Relaxed point defects in Zr2ON2 (C2/m)

Each is one defect in a periodic cell, named by the atoms that it adds and removes. Nearby atoms may have rearranged, and its site needn't be the most stable one. Unless it was free, the lattice is the bulk crystal's, which may come from another functional.

Zr in place of one O atom (N30O14Zr31, charge +2), loosely relaxed in r2SCAN:
75
Lattice="5.353 1.648 8.105 1.4864 6.592 -8.0986 -6.8394 8.24 -0.0064" pbc="T T T"
Zr -2.894 11.486 -7.021
Zr 0.614 8.215 -6.422
N -3.979 13.109 -5.755
N 0.598 6.464 -5.301
N 0.557 9.986 -5.295
O -1.537 8.212 -5.163
O -1.922 11.486 -4.976
Zr 2.592 6.57 -4.24
Zr -4.219 11.499 -4.211
Zr -0.935 6.561 -3.868
Zr -1.033 13.134 -3.856
Zr -0.978 9.88 -3.815
O 3.531 8.261 -3.205
O -3.413 9.821 -3.096
O -3.373 13.16 -3.074
N 1.012 3.313 -2.772
N 1.041 6.618 -2.765
N 1.141 9.819 -2.685
N -1.324 8.204 -2.368
N -1.284 4.993 -2.266
N -1.301 11.472 -2.322
N -1.219 14.736 -2.289
Zr 3.152 9.884 -1.734
Zr 0.812 4.961 -1.573
Zr -6.118 9.929 -1.562
Zr 0.645 8.178 -1.452
Zr 0.678 11.536 -1.457
Zr -2.534 6.637 -1.098
Zr -2.479 9.846 -1.084
Zr -2.45 13.102 -1.09
Zr 4.8 7.97 -0.859
Zr -2.017 3.538 -0.812
N 2.455 4.902 -0.302
N 2.538 8.266 -0.348
N -4.44 9.852 -0.287
N 2.553 11.466 -0.331
N -4.455 6.612 -0.238
O -0.057 3.358 -0.009
O 0.001 9.833 0.021
O 0.176 6.605 0.081
O 0.15 13.091 0.073
N 4.503 9.839 0.189
N -2.37 8.228 0.277
N -2.357 11.477 0.261
N -2.397 5.127 0.391
N 4.478 6.398 0.418
Zr 2.551 3.275 1.024
Zr 2.487 6.594 1.043
Zr -4.331 8.219 1.113
Zr 2.558 9.863 1.237
Zr -0.649 5.062 1.582
Zr -0.673 8.276 1.562
Zr -0.681 11.487 1.568
Zr -0.613 14.673 1.617
N 1.36 4.962 2.246
N 1.234 1.606 2.257
N 1.39 8.303 2.347
N 1.377 11.444 2.321
N -0.913 6.654 2.819
N -0.99 9.863 2.812
N -0.944 13.074 2.842
O 3.407 3.265 3.03
O -3.438 8.215 3.118
O 3.394 6.608 3.172
Zr 1.047 3.272 3.578
Zr 1.122 6.568 3.872
Zr 0.962 9.877 3.925
Zr 4.25 4.91 4.259
Zr -2.582 9.873 4.274
O 2.006 4.863 4.87
O 1.7 8.244 5.129
N -0.463 6.453 5.308
N -0.581 9.919 5.356
N 4.018 3.317 5.783
Zr -0.607 8.152 6.455

Zr in place of one O atom (N30O14Zr31, charge +4), loosely relaxed in r2SCAN:
75
Lattice="5.353 1.648 8.105 1.4864 6.592 -8.0986 -6.8394 8.24 -0.0064" pbc="T T T"
Zr -2.905 11.489 -7.037
Zr 0.627 8.197 -6.392
N -3.972 13.121 -5.753
N 0.604 6.461 -5.271
N 0.573 9.974 -5.267
O -1.532 8.212 -5.171
O -1.923 11.493 -5.007
Zr 2.593 6.575 -4.223
Zr -4.214 11.504 -4.215
Zr -0.95 6.557 -3.858
Zr -1.013 9.886 -3.851
Zr -1.032 13.141 -3.867
O 3.542 8.29 -3.179
O -3.414 9.822 -3.109
O -3.399 13.167 -3.066
N 1.024 3.3 -2.771
N 1.032 6.644 -2.743
N 1.158 9.85 -2.629
N -1.328 8.207 -2.397
N -1.318 11.474 -2.364
N -1.275 4.961 -2.275
N -1.233 14.763 -2.27
Zr 3.031 9.887 -1.782
Zr 0.83 4.955 -1.586
Zr -6.084 9.92 -1.561
Zr 0.555 8.147 -1.403
Zr 0.539 11.581 -1.399
Zr -2.531 6.606 -1.088
Zr -2.472 9.837 -1.083
Zr -2.478 13.132 -1.109
Zr 4.791 7.979 -0.851
Zr -1.979 3.49 -0.827
N 2.536 8.291 -0.4
N 2.554 11.417 -0.401
N 2.459 4.925 -0.291
N -4.42 9.851 -0.275
N -4.442 6.593 -0.236
O -0.043 3.376 -0.024
O -0.056 9.838 0.015
O 0.15 6.607 0.078
O 0.186 13.099 0.089
N 4.536 9.831 0.229
N -2.338 11.502 0.227
N -2.362 8.204 0.266
N -2.393 5.052 0.372
N 4.487 6.453 0.4
Zr 2.574 3.283 1.012
Zr 2.475 6.591 1.07
Zr -4.322 8.213 1.121
Zr 2.564 9.851 1.232
Zr -0.659 5.054 1.595
Zr -0.693 8.272 1.586
Zr -0.704 11.478 1.6
Zr -0.598 14.696 1.626
N 1.36 4.968 2.239
N 1.252 1.602 2.266
N 1.393 8.286 2.308
N 1.377 11.443 2.29
N -0.905 6.643 2.838
N -0.981 9.86 2.829
N -0.927 13.095 2.842
O 3.437 3.27 3.012
O -3.424 8.22 3.124
O 3.392 6.595 3.162
Zr 1.083 3.279 3.536
Zr 1.117 6.561 3.898
Zr 0.984 9.875 3.931
Zr 4.271 4.914 4.245
Zr -2.567 9.883 4.278
O 2.009 4.836 4.872
O 1.73 8.235 5.108
N -0.475 6.457 5.345
N -0.557 9.913 5.349
N 4.041 3.316 5.792
Zr -0.611 8.171 6.474

Zr in place of one O atom (N30O14Zr31, charge +6), loosely relaxed in r2SCAN:
75
Lattice="5.353 1.648 8.105 1.4864 6.592 -8.0986 -6.8394 8.24 -0.0064" pbc="T T T"
Zr -2.905 11.567 -7.064
Zr 0.759 8.264 -6.542
N -3.928 13.257 -5.801
N 0.55 6.588 -5.332
N 0.554 9.863 -5.309
O -1.881 8.223 -4.964
O -1.921 11.464 -4.995
Zr 2.454 6.555 -4.24
Zr -4.273 11.473 -4.225
Zr -1.027 6.581 -3.828
Zr -1.047 9.801 -3.82
Zr -1.158 12.883 -3.639
O -3.344 9.858 -3.06
O -3.342 13.124 -3.095
N 0.98 3.348 -2.787
N 0.945 6.482 -2.804
O 3.011 8.266 -2.846
N 0.963 10.02 -2.827
N -1.379 14.938 -2.813
N -1.331 4.948 -2.29
N -1.186 8.231 -2.243
N -1.316 11.465 -2.212
Zr 0.983 8.26 -1.794
Zr 0.711 1.796 -1.54
Zr 0.669 4.954 -1.483
Zr 0.759 11.534 -1.476
Zr -2.454 6.57 -1.096
Zr 4.212 8.287 -1.04
Zr -2.432 9.876 -1.042
Zr -2.585 13.123 -1.006
N -4.492 6.528 -0.471
N -4.431 9.932 -0.347
N 2.38 4.929 -0.191
N 2.421 11.515 -0.21
N 2.231 8.253 -0.092
O -0.023 3.265 0.044
O -0.026 6.473 0.014
O -0.049 9.99 -0.025
O -0.03 13.236 0.005
N 4.448 6.618 0.176
N -2.442 4.977 0.295
N 4.436 9.849 0.312
N -2.443 11.52 0.321
N -2.46 8.206 0.432
Zr -4.891 8.199 0.694
Zr 2.466 3.249 1.114
Zr -0.134 8.234 1.061
Zr 2.529 6.536 1.176
Zr 2.556 9.951 1.206
Zr -0.794 4.973 1.612
Zr 6.053 6.544 1.574
Zr -0.728 11.51 1.568
N 1.485 1.5 2.366
N 1.229 5.047 2.408
Zr -2.577 8.248 2.397
N 1.335 8.233 2.449
N 1.267 11.467 2.394
N -1.174 9.699 2.633
N -1.204 6.793 2.678
N -0.95 13.152 2.795
O 3.566 6.602 3.025
O 3.366 3.358 3.167
Zr 1.071 3.378 3.887
Zr 1.017 6.624 3.937
Zr 1.115 9.875 3.952
Zr 4.268 5.037 4.255
Zr -2.403 10.182 4.443
O 2.02 8.238 5.019
O 1.938 5.011 5.054
N -0.595 6.561 5.302
N -0.489 9.968 5.339
N 4.01 3.356 5.865
Zr -0.908 8.2 6.48
Zr 2.883 4.974 7.064
O -1.467 9.856 8.074

Zr in place of one O atom (N30O14Zr31, charge -2), loosely relaxed in r2SCAN:
75
Lattice="5.353 1.648 8.105 1.4864 6.592 -8.0986 -6.8394 8.24 -0.0064" pbc="T T T"
Zr -2.835 11.447 -7.01
Zr 0.649 8.231 -6.455
N -4.03 13.129 -5.784
N 0.611 6.484 -5.336
O -1.43 8.247 -5.237
N 0.619 10.034 -5.25
O -1.963 11.445 -4.985
Zr 2.569 6.555 -4.338
Zr -4.253 11.541 -4.286
Zr -0.893 6.578 -3.874
Zr -0.934 9.912 -3.877
Zr -1.02 13.172 -3.861
O 3.562 8.23 -3.343
O -3.282 13.208 -3.116
N 1.063 3.58 -2.88
O -3.78 9.924 -2.88
N 1.119 6.717 -2.718
N 1.184 9.757 -2.666
N -1.433 8.241 -2.478
N -1.099 14.644 -2.351
N -1.318 5.052 -2.333
N -1.302 11.435 -2.347
Zr -5.803 10.14 -1.662
Zr 0.701 5.042 -1.514
Zr 0.45 8.239 -1.462
Zr 0.716 11.429 -1.504
Zr 3.288 8.272 -1.332
Zr -2.418 13.257 -1.128
Zr -2.425 6.547 -1.002
Zr -2.426 9.92 -1.019
Zr 5.843 8.259 -0.948
N 2.452 5.044 -0.299
N 2.429 11.447 -0.251
N -4.345 6.513 -0.161
N -4.357 9.937 -0.205
O -0.261 6.548 -0.112
O -0.251 9.942 -0.105
O 0.123 3.431 -0.027
O 0.107 13.055 0.002
N 4.45 6.823 0.132
N 4.399 9.651 0.101
N 1.851 8.217 0.168
N -2.381 4.816 0.314
N -2.366 8.249 0.3
N -2.396 11.639 0.278
Zr 2.485 3.366 1.057
Zr -4.385 8.243 1.065
Zr 2.618 6.571 1.188
Zr 2.556 9.894 1.278
Zr -0.65 4.974 1.502
Zr -0.537 8.248 1.52
Zr -0.705 11.521 1.531
Zr -0.616 14.749 1.469
N 1.206 1.662 2.291
N 1.376 5.016 2.287
N 1.348 11.442 2.385
N 1.364 8.341 2.637
N -0.945 6.645 2.705
N -0.963 13.122 2.747
N -1.003 9.849 2.79
O 3.373 3.32 3.04
O -3.489 8.216 3.048
O 3.474 6.666 3.127
Zr 1.106 3.329 3.778
Zr 1.102 6.595 3.877
Zr 0.818 9.889 4.013
Zr 4.349 4.96 4.274
Zr -2.585 9.878 4.257
O 2.074 4.927 4.992
N -0.461 6.314 5.216
O 1.532 8.211 5.327
N -0.687 9.891 5.525
N 4.254 3.486 5.775
Zr -0.435 8.001 6.462
Zr 2.934 4.866 7.007

Zr in place of one O atom (N30O14Zr31, charge +3, atomic moments summing to 0.8 μB), loosely relaxed in r2SCAN:
75
Lattice="5.353 1.648 8.105 1.4864 6.592 -8.0986 -6.8394 8.24 -0.0064" pbc="T T T"
Zr -2.902 11.484 -7.035
Zr 0.615 8.208 -6.405
N -3.979 13.114 -5.755
N 0.593 6.463 -5.289
N 0.555 9.981 -5.284
O -1.542 8.213 -5.167
O -1.929 11.491 -4.985
Zr 2.589 6.572 -4.234
Zr -4.216 11.497 -4.213
Zr -0.951 6.561 -3.859
Zr -1.034 13.139 -3.86
Zr -1.001 9.884 -3.834
O 3.526 8.272 -3.204
O -3.409 9.82 -3.103
O -3.392 13.159 -3.069
N 1.014 3.305 -2.772
N 1.033 6.629 -2.759
N 1.16 9.836 -2.663
N -1.319 8.21 -2.38
N -1.279 4.978 -2.271
N -1.301 11.477 -2.339
N -1.233 14.746 -2.277
Zr 3.149 9.876 -1.756
Zr 0.823 4.959 -1.579
Zr -6.101 9.925 -1.565
Zr 0.621 8.177 -1.44
Zr 0.634 11.546 -1.443
Zr -2.529 6.63 -1.09
Zr -2.469 9.844 -1.078
Zr -2.462 13.11 -1.096
Zr 4.79 7.959 -0.855
Zr -1.997 3.533 -0.81
N 2.536 8.275 -0.363
N 2.558 11.447 -0.358
N 2.456 4.913 -0.295
N -4.433 9.849 -0.283
N -4.451 6.604 -0.24
O -0.047 3.372 -0.015
O -0.03 9.838 0.01
O 0.158 6.611 0.076
O 0.165 13.092 0.076
N 4.521 9.841 0.202
N -2.369 8.22 0.275
N -2.353 11.487 0.25
N -2.396 5.103 0.39
N 4.481 6.415 0.414
Zr 2.556 3.277 1.02
Zr 2.48 6.594 1.055
Zr -4.327 8.217 1.118
Zr 2.56 9.858 1.232
Zr -0.651 5.063 1.589
Zr -0.68 8.273 1.571
Zr -0.691 11.481 1.58
Zr -0.611 14.677 1.631
N 1.358 4.965 2.246
N 1.234 1.606 2.26
N 1.39 8.296 2.326
N 1.376 11.441 2.308
N -0.911 6.651 2.829
N -0.987 9.862 2.819
N -0.939 13.078 2.846
O 3.417 3.265 3.024
O -3.435 8.217 3.124
O 3.393 6.6 3.166
Zr 1.048 3.278 3.568
Zr 1.124 6.567 3.882
Zr 0.973 9.875 3.928
Zr 4.255 4.91 4.253
Zr -2.578 9.878 4.271
O 2.007 4.85 4.871
O 1.746 8.243 5.104
N -0.464 6.46 5.323
N -0.569 9.91 5.354
N 4.025 3.311 5.79
Zr -0.615 8.155 6.466

Zr in place of one O atom (N30O14Zr31, charge +5, atomic moments summing to 0.4 μB), loosely relaxed in r2SCAN:
75
Lattice="5.353 1.648 8.105 1.4864 6.592 -8.0986 -6.8394 8.24 -0.0064" pbc="T T T"
Zr -2.907 11.486 -7.031
Zr 0.587 8.219 -6.333
N -3.973 13.123 -5.753
N 0.608 6.444 -5.279
N 0.57 9.999 -5.252
O -1.496 8.214 -5.188
O -1.931 11.495 -5.002
Zr 2.596 6.575 -4.226
Zr -4.195 11.509 -4.211
Zr -0.939 6.546 -3.862
Zr -1.031 13.144 -3.867
Zr -1.023 9.89 -3.847
O 3.552 8.288 -3.155
O -3.416 9.822 -3.109
O -3.39 13.173 -3.064
N 1.037 3.313 -2.779
N 1.032 6.651 -2.749
N 1.147 9.849 -2.631
N -1.34 8.194 -2.406
N -1.321 11.469 -2.364
N -1.275 4.965 -2.277
N -1.205 14.759 -2.262
Zr 3.011 9.929 -1.797
Zr 0.843 4.969 -1.584
Zr -6.084 9.96 -1.586
Zr 0.546 8.148 -1.41
Zr 0.518 11.568 -1.384
Zr -2.548 6.601 -1.096
Zr -2.486 9.831 -1.088
Zr -2.466 13.127 -1.107
Zr 4.704 7.98 -0.884
Zr -1.958 3.494 -0.829
N 2.54 8.295 -0.402
N 2.566 11.406 -0.39
N 2.47 4.928 -0.289
N -4.435 9.829 -0.265
N -4.469 6.611 -0.219
O -0.03 3.396 -0.032
O -0.044 9.842 0.023
O 0.18 6.613 0.086
O 0.186 13.094 0.089
N 4.587 9.806 0.219
N -2.339 11.49 0.224
N -2.346 8.197 0.26
N -2.399 5.057 0.37
N 4.498 6.465 0.394
Zr 2.565 3.28 1.008
Zr 2.472 6.588 1.071
Zr -4.272 8.21 1.146
Zr 2.565 9.848 1.235
Zr -0.655 5.063 1.59
Zr -0.678 8.27 1.586
Zr -0.714 11.464 1.607
Zr -0.601 14.66 1.636
N 1.362 4.964 2.236
N 1.232 1.593 2.264
N 1.405 8.294 2.315
N 1.378 11.436 2.289
N -0.902 6.646 2.835
N -0.978 9.854 2.834
N -0.931 13.095 2.845
O 3.435 3.264 3.006
O -3.419 8.223 3.136
O 3.383 6.598 3.162
Zr 1.088 3.276 3.526
Zr 1.112 6.555 3.89
Zr 0.973 9.882 3.934
Zr 4.257 4.916 4.235
Zr -2.563 9.886 4.287
O 2.009 4.838 4.861
O 1.653 8.228 5.142
N -0.477 6.418 5.332
N -0.568 9.93 5.356
N 4.047 3.337 5.786
Zr -0.57 8.141 6.413

Zr in place of one O atom (N30O14Zr31, charge -1, atomic moments summing to 0.7 μB), loosely relaxed in r2SCAN:
75
Lattice="5.353 1.648 8.105 1.4864 6.592 -8.0986 -6.8394 8.24 -0.0064" pbc="T T T"
Zr -2.834 11.449 -7.008
Zr 0.652 8.263 -6.439
N -4.037 13.127 -5.774
N 0.611 6.492 -5.348
O -1.44 8.255 -5.235
N 0.617 10.045 -5.234
O -1.96 11.452 -4.991
Zr 2.566 6.558 -4.339
Zr -4.256 11.542 -4.276
Zr -0.894 6.589 -3.884
Zr -0.945 9.911 -3.875
Zr -1.012 13.163 -3.864
O 3.559 8.225 -3.341
O -3.301 13.198 -3.112
N 1.037 3.566 -2.872
O -3.784 9.914 -2.874
N 1.107 6.717 -2.722
N 1.189 9.754 -2.658
N -1.44 8.243 -2.489
N -1.312 5.041 -2.351
N -1.294 11.446 -2.36
N -1.109 14.662 -2.372
Zr -5.791 10.136 -1.658
Zr 0.704 5.043 -1.515
Zr 0.435 8.241 -1.47
Zr 0.725 11.432 -1.509
Zr 3.279 8.279 -1.333
Zr -2.43 13.259 -1.128
Zr -2.429 6.55 -1
Zr 5.821 8.263 -0.952
Zr -2.424 9.923 -1.009
N 2.448 5.042 -0.294
N -4.349 6.522 -0.153
N -4.356 9.937 -0.198
N 2.43 11.448 -0.242
O -0.259 6.541 -0.116
O -0.247 9.953 -0.109
O 0.106 3.416 -0.031
O 0.115 13.066 0.004
N 4.452 6.824 0.126
N 4.41 9.658 0.107
N 1.843 8.217 0.17
N -2.384 4.824 0.304
N -2.354 8.25 0.292
N -2.391 11.644 0.275
Zr 2.493 3.37 1.061
Zr -4.367 8.244 1.071
Zr 2.616 6.569 1.191
Zr 2.565 9.9 1.272
Zr -0.655 4.971 1.503
Zr -0.516 8.239 1.511
Zr -0.693 11.517 1.524
Zr -0.635 14.726 1.495
N 1.212 1.665 2.293
N 1.379 5.012 2.291
N 1.354 11.437 2.401
N 1.377 8.338 2.649
N -0.937 6.648 2.704
N -0.991 9.844 2.782
N -0.955 13.103 2.76
O 3.383 3.313 3.052
O 3.498 6.659 3.114
O -3.482 8.212 3.058
Zr 1.105 3.328 3.783
Zr 1.102 6.59 3.883
Zr 0.83 9.884 4.014
Zr -2.577 9.873 4.221
Zr 4.347 4.964 4.273
O 2.064 4.935 4.994
N -0.469 6.325 5.218
O 1.538 8.217 5.333
N -0.691 9.891 5.517
N 4.228 3.455 5.754
Zr -0.426 7.997 6.457
Zr 2.92 4.87 7.01

Zr in place of one N atom (N29O15Zr31, charge +1), loosely relaxed in r2SCAN:
75
Lattice="5.353 1.648 8.105 1.4864 6.592 -8.0986 -6.8394 8.24 -0.0064" pbc="T T T"
Zr -2.906 11.52 -7.048
Zr 0.893 8.353 -6.606
N -4.156 13.174 -5.875
N 0.566 6.715 -5.344
N 0.58 9.936 -5.311
O -1.967 8.224 -4.963
O -1.98 11.459 -5.009
Zr 2.544 6.606 -4.48
Zr -4.292 11.524 -4.275
Zr -0.965 9.823 -3.905
Zr -1.143 13.102 -3.936
Zr -0.974 6.621 -3.834
O -3.284 13.222 -3.206
O 3.611 8.233 -3.121
O -3.781 9.816 -2.951
N 1.014 3.413 -2.804
N 1.03 9.81 -2.79
N 1.116 6.587 -2.717
N -1.327 4.993 -2.375
N -1.328 8.202 -2.325
N -1.324 11.341 -2.322
Zr 3.101 6.6 -1.703
Zr -5.924 9.84 -1.731
Zr 0.799 11.515 -1.615
Zr 0.657 4.904 -1.467
Zr 0.684 8.286 -1.47
Zr -2.598 6.582 -1.174
Zr -2.522 9.789 -1.133
Zr 4.723 8.611 -0.949
Zr -2.137 12.83 -0.917
N -4.576 6.582 -0.37
N 2.582 4.997 -0.35
N 2.588 8.203 -0.334
N -4.438 9.866 -0.301
N 2.39 11.572 -0.29
N 4.923 6.606 -0.208
O -0.032 0.303 -0.115
O -0.072 12.894 -0.052
O 0.215 3.421 0.119
O 0.141 6.593 0.097
O 0.178 9.807 0.073
N -2.429 8.155 0.243
N -2.424 5.02 0.256
N 4.463 10.142 0.393
N -2.389 11.284 0.402
Zr -4.372 8.245 0.983
Zr 2.433 3.353 1.052
Zr 2.454 9.852 1.078
Zr 2.384 6.604 1.235
Zr -0.7 4.972 1.529
Zr -0.726 8.22 1.513
Zr -0.611 11.45 1.542
Zr 5.905 6.586 1.668
N 1.4 1.684 2.281
N 1.31 8.186 2.325
N 1.367 11.491 2.33
N 1.335 5.025 2.363
N -1.043 6.596 2.757
O 3.867 6.618 2.787
N -0.962 9.832 2.771
N -0.916 13.077 2.784
O 3.382 3.392 3.142
O -3.431 8.221 3.11
Zr 1.124 3.35 3.857
Zr 0.835 6.615 3.906
Zr 1.029 9.815 3.855
Zr -2.599 9.951 4.125
Zr 4.387 4.986 4.245
O 1.93 8.184 4.958
O 1.795 5.041 5.093
N -0.659 9.717 5.309
N -0.727 6.664 5.353
N 4.126 3.463 5.782
Zr -1.062 8.238 6.703
Zr 2.821 5.054 6.982

Zr in place of one N atom (N29O15Zr31, charge +3), loosely relaxed in r2SCAN:
75
Lattice="5.353 1.648 8.105 1.4864 6.592 -8.0986 -6.8394 8.24 -0.0064" pbc="T T T"
Zr -2.894 11.503 -7.052
Zr 0.937 8.35 -6.592
N -4.126 13.162 -5.811
N 0.638 6.683 -5.361
N 0.603 9.934 -5.307
O -1.959 11.391 -5.051
O -1.935 8.181 -4.962
Zr 2.59 6.6 -4.453
Zr -4.309 11.472 -4.301
Zr -1.189 13.003 -4.046
Zr -0.9 6.624 -3.867
Zr -0.924 9.762 -3.895
O -3.12 13.308 -3.096
O 3.808 8.088 -3.019
O -3.918 9.762 -2.892
N 1.024 3.446 -2.815
N 1.03 9.743 -2.787
N 1.15 6.574 -2.695
N -1.358 5.008 -2.448
N -1.344 8.153 -2.323
N -1.336 11.266 -2.346
Zr -5.92 9.891 -1.713
Zr 3.064 6.604 -1.615
Zr 0.89 11.487 -1.645
Zr 0.623 4.906 -1.45
Zr 0.664 8.276 -1.439
Zr -2.614 6.587 -1.213
Zr -2.542 9.771 -1.155
Zr 4.807 8.671 -0.989
Zr -2.08 12.777 -0.998
N -1.626 14.844 -0.624
N 2.618 5.027 -0.302
N -4.581 6.58 -0.314
N 2.65 8.183 -0.267
N -4.444 9.882 -0.271
N 2.385 11.535 -0.214
O 0.019 0.328 -0.053
O -0.012 12.874 -0.049
O 0.267 3.41 0.126
O 0.154 6.587 0.113
O 0.198 9.808 0.071
N -2.416 5.017 0.218
N -2.44 8.153 0.225
N 4.505 10.14 0.397
N -2.376 11.303 0.381
Zr -4.358 8.259 0.989
Zr 2.453 3.373 1.051
Zr 2.501 9.832 1.144
Zr 2.289 6.614 1.331
Zr -0.719 4.958 1.511
Zr -0.748 8.227 1.482
Zr -0.561 11.444 1.479
Zr 5.979 6.596 1.602
N 1.453 1.704 2.372
N 1.31 5.035 2.424
N 1.278 8.2 2.368
N 1.359 11.461 2.406
N -1.082 6.594 2.708
O 3.941 6.632 2.671
N -0.988 9.848 2.73
N -0.869 13.098 2.729
O 3.387 3.491 3.132
O -3.402 8.21 3.106
Zr 1.077 3.408 3.853
Zr 0.694 6.644 3.932
Zr 0.914 9.794 3.869
Zr -2.659 10.042 3.99
Zr 4.457 5.051 4.196
O 1.674 8.2 5.077
O 1.454 5.099 5.262
N -0.964 6.689 5.343
N -0.93 9.761 5.314
N 4.065 3.575 5.769
Zr -0.979 8.239 6.714
Zr 2.781 5.058 6.964

Zr in place of one N atom (N29O15Zr31, charge +5), loosely relaxed in r2SCAN:
75
Lattice="5.353 1.648 8.105 1.4864 6.592 -8.0986 -6.8394 8.24 -0.0064" pbc="T T T"
Zr -2.847 11.526 -7.01
Zr 0.874 8.352 -6.582
N -4.096 13.193 -5.855
N 0.568 6.709 -5.312
N 0.609 9.933 -5.304
O -1.962 8.214 -5.015
O -1.93 11.479 -5.002
Zr 2.537 6.599 -4.532
Zr -4.288 11.542 -4.256
Zr -1.039 6.616 -3.911
Zr -0.975 9.832 -3.906
Zr -1.127 13.123 -3.936
O -3.262 13.291 -3.189
O 3.593 8.141 -3.14
O -3.735 9.853 -2.956
N 1.004 3.416 -2.79
N 0.994 9.75 -2.785
N 1.138 6.576 -2.657
N -1.371 4.944 -2.448
N -1.351 8.213 -2.398
N -1.281 11.401 -2.315
Zr 3.003 6.586 -1.766
Zr -5.947 9.884 -1.702
Zr 0.894 11.514 -1.689
Zr 0.516 4.882 -1.433
Zr 0.527 8.3 -1.415
Zr -2.488 6.576 -1.126
Zr -2.538 9.837 -1.147
Zr 4.784 8.546 -0.902
Zr -2.04 12.872 -0.876
N 2.516 5.02 -0.396
N 2.523 8.155 -0.392
N -4.446 6.582 -0.315
N -4.446 9.875 -0.271
N 2.361 11.554 -0.229
O -0.079 13.088 -0.052
O -0.11 6.569 -0.036
O 0.2 3.369 0.089
N 4.568 6.589 0.065
O 0.178 9.815 0.069
N -2.389 4.936 0.234
N -2.375 8.227 0.208
N 4.443 10.057 0.36
N -2.392 11.377 0.381
Zr 2.433 3.328 1.034
Zr -4.291 8.24 1.003
Zr 2.438 9.857 1.064
Zr 2.556 6.59 1.221
Zr -0.698 4.981 1.54
Zr -0.552 11.469 1.535
Zr 5.957 6.588 1.636
Zr -0.737 8.227 1.559
N 1.386 1.679 2.287
N 1.379 5.041 2.33
N 1.341 8.152 2.279
N 1.386 11.511 2.36
N -1.013 6.577 2.762
O 3.877 6.605 2.836
N -0.929 9.876 2.766
N -0.872 13.097 2.772
O -3.351 8.242 3.084
O 3.376 3.378 3.16
Zr 1.098 3.3 3.884
Zr 0.882 6.625 3.902
Zr 1.048 9.863 3.874
Zr -2.585 9.956 4.122
Zr 4.433 4.968 4.212
O 1.869 8.194 4.98
O 1.514 5.002 5.178
N -0.727 6.689 5.306
N -0.629 9.802 5.283
N 4.087 3.421 5.792
Zr -0.787 8.266 6.613
Zr 2.778 5.004 6.972
O 5.277 1.758 8.024

Zr in place of one N atom (N29O15Zr31, charge +7), loosely relaxed in r2SCAN:
75
Lattice="5.353 1.648 8.105 1.4864 6.592 -8.0986 -6.8394 8.24 -0.0064" pbc="T T T"
Zr 0.557 8.307 -6.429
N -3.971 13.153 -5.826
N 0.651 6.534 -5.351
N 0.512 10.053 -5.343
O -1.544 8.223 -5.16
O -1.985 11.628 -4.899
Zr -4.249 11.572 -4.264
Zr 2.601 6.605 -4.199
Zr -0.892 6.568 -3.98
Zr -1.057 9.925 -3.944
Zr -0.961 13.258 -3.562
O -3.336 9.907 -3.204
O 3.469 8.251 -3.116
O -3.426 13.237 -3.041
N 0.997 3.339 -2.811
N 0.989 6.619 -2.804
N 0.888 9.837 -2.827
N -1.336 4.96 -2.317
N -1.428 8.194 -2.282
N -1.355 11.559 -2.28
N -1.154 14.876 -2.29
Zr 0.663 1.748 -1.574
Zr 0.755 4.96 -1.605
Zr 0.658 8.21 -1.559
Zr 0.657 11.432 -1.583
Zr -2.331 6.491 -1.274
Zr -2.407 10.009 -1.216
Zr 4.345 8.239 -1.134
Zr -2.569 13.227 -1.051
N 2.395 11.337 -0.402
N -4.33 9.921 -0.322
N 2.329 4.99 -0.2
N 2.319 8.212 -0.214
O -0.137 3.343 -0.083
O -0.288 6.687 -0.119
N -4.144 6.884 -0.129
O -0.362 9.778 -0.095
O -6.769 8.29 -0.035
O 0.191 13.233 -0.035
N 4.463 9.836 0.213
N -2.398 11.614 0.238
N 4.471 6.616 0.256
N -2.54 4.944 0.421
Zr 2.028 12.859 0.828
Zr -5.027 8.511 0.947
Zr 2.545 3.319 1.12
Zr 2.599 6.595 1.146
Zr 2.588 9.83 1.096
Zr -0.521 4.898 1.388
Zr 6.148 6.52 1.535
Zr -0.348 8.259 1.515
Zr -0.877 11.455 1.633
Zr -3.121 6.494 1.835
N 1.314 11.459 2.241
N 1.227 1.777 2.324
N 1.353 4.994 2.39
N 1.43 8.237 2.45
N -1.167 6.655 2.589
N -0.937 9.757 2.778
N -0.91 13.17 2.776
O 3.633 3.28 2.972
O 3.517 6.616 3.127
O -3.463 8.215 3.061
Zr 1.013 3.332 3.883
Zr 1.141 6.532 3.942
Zr 1.028 9.905 3.929
Zr 4.32 4.914 4.22
Zr -2.511 9.885 4.24
O 2.002 4.925 5.012
O 1.58 8.221 5.23
N -0.494 6.494 5.295
N -0.509 9.993 5.306
N 4.056 3.309 5.748
Zr -0.455 8.296 6.455
Zr 2.946 4.934 7.034
